Relaxed crystal structures

PbCd2O4 (Imma), relaxed in HSE06:
{"group": "Imma", "cell": {"a": 6.555, "b": 6.709, "c": 9.387}, "sites": [["Cd", "4c", 0.25, 0.25, 0.25], ["Cd", "4e", 0, 0.25, 0.6394], ["Pb", "4a", 0, 0, 0], ["O", "8h", 0, 0.0155, 0.2247], ["O", "8i", 0.2236, 0.25, 0.0005]]}

Zn2GeO4 (Imma), relaxed in HSE06:
{"group": "Imma", "cell": {"a": 5.873, "b": 5.878, "c": 8.491}, "sites": [["Zn", "4c", 0.25, 0.25, 0.25], ["Zn", "4e", 0, 0.25, 0.6416], ["Ge", "4a", 0, 0, 0], ["O", "8h", 0, 0.0121, 0.2176], ["O", "8i", 0.2199, 0.25, -0.0015]]}

Cd2SnO4 (Imma), relaxed in HSE06:
{"group": "Imma", "cell": {"a": 6.427, "b": 6.445, "c": 9.449}, "sites": [["Cd", "4c", 0.25, 0.25, 0.25], ["Cd", "4e", 0, 0.25, 0.6398], ["Sn", "4a", 0, 0, 0], ["O", "8h", 0, 0.0107, 0.2145], ["O", "8i", 0.2158, 0.25, -0.0003]]}

PbZn2O4 (Imma), relaxed in HSE06:
{"group": "Imma", "cell": {"a": 6.135, "b": 6.438, "c": 8.712}, "sites": [["Zn", "4c", 0.25, 0.25, 0.25], ["Zn", "4e", 0, 0.25, 0.6374], ["Pb", "4a", 0, 0, 0], ["O", "8h", 0, 0.0179, 0.242], ["O", "8i", 0.2411, 0.25, 0.0049]]}

Cd2GeO4 (Imma), relaxed in HSE06:
{"group": "Imma", "cell": {"a": 6.28, "b": 6.072, "c": 9.275}, "sites": [["Cd", "4c", 0.25, 0.25, 0.25], ["Cd", "4e", 0, 0.25, 0.6378], ["Ge", "4a", 0, 0, 0], ["O", "8h", 0, 0.0035, 0.1983], ["O", "8i", 0.2064, 0.25, -0.0002]]}
